Relaxed structures: Fd-3m C(100) on Fm-3m BaTe(100)

4 cells of C(100) on 1 of BaTe(100), with [01-1] along [011]; the film is strained by −1.4% and −1.4% in the plane and +0.3% along its normal. The learned potential PET-MAD placed the film on the substrate, for up to three pairs of terminations. DFT then relaxed up to 6 Å on each side of the interface, with the rest of the substrate held and the rest of the film rigid, and the same atoms of each slab alone.

The interface (Ba6C64H8Te6), relaxed in r2SCAN+rVV10:
84
Lattice="4.9642 0 0 0 4.9642 0 0 0 48" pbc="T T F"
Te 0.005 0.005 6.67
Ba 2.488 2.485 6.749
Ba 0.006 0.006 10.151
Te 2.486 2.489 10.171
Te 0 0 13.673
Ba 2.482 2.482 13.673
Ba 0 0 17.183
Te 2.482 2.482 17.183
Ba 2.482 2.474 20.703
Te 0 4.955 20.684
Te 2.481 2.452 24.233
Ba 4.963 4.939 24.167
C 1.242 0.404 27.097
C 3.719 0.404 27.097
C 1.246 3.978 27.107
C 3.715 3.978 27.107
C 2.481 0.855 27.805
C 4.963 0.858 27.802
C 2.481 3.508 27.803
C 4.963 3.512 27.794
C 2.481 2.182 28.608
C 4.963 2.187 28.603
C 2.48 4.667 28.855
C 4.963 4.669 28.854
C 1.239 2.185 29.552
C 3.723 2.184 29.552
C 1.239 4.665 29.692
C 3.721 4.665 29.692
C 1.239 0.958 30.52
C 3.722 0.957 30.52
C 1.239 3.41 30.52
C 3.722 3.41 30.52
C 2.481 0.942 31.413
C 4.963 0.942 31.413
C 2.481 3.424 31.413
C 4.963 3.424 31.413
C 2.481 2.183 32.306
C 4.963 2.183 32.306
C 2.481 4.665 32.306
C 4.963 4.665 32.306
C 1.24 2.183 33.198
C 3.722 2.183 33.198
C 1.24 4.665 33.198
C 3.722 4.665 33.198
C 1.24 0.942 34.091
C 3.722 0.942 34.091
C 1.24 3.425 34.091
C 3.722 3.425 34.091
C 2.481 0.942 34.983
C 4.963 0.942 34.983
C 2.481 3.424 34.983
C 4.963 3.424 34.983
C 2.481 2.183 35.876
C 4.963 2.183 35.876
C 2.481 4.665 35.876
C 4.963 4.665 35.876
C 1.24 2.183 36.765
C 3.722 2.183 36.765
C 1.24 4.665 36.765
C 3.722 4.665 36.765
C 1.24 0.942 37.656
C 3.722 0.942 37.656
C 1.24 3.424 37.656
C 3.722 3.424 37.656
C 2.482 0.94 38.541
C 4.964 0.94 38.541
C 2.482 3.422 38.541
C 4.964 3.422 38.541
C 0 2.179 39.443
C 2.482 2.179 39.443
C 0 4.661 39.443
C 2.482 4.661 39.443
C 1.242 2.331 40.281
C 3.724 2.331 40.281
C 1.242 4.813 40.281
C 3.724 4.813 40.281
H 1.235 0.858 40.52
H 3.717 0.858 40.52
H 1.235 3.34 40.52
H 3.717 3.34 40.52
H 1.248 1.956 41.306
H 3.73 1.956 41.306
H 1.248 4.438 41.306
H 3.73 4.438 41.306
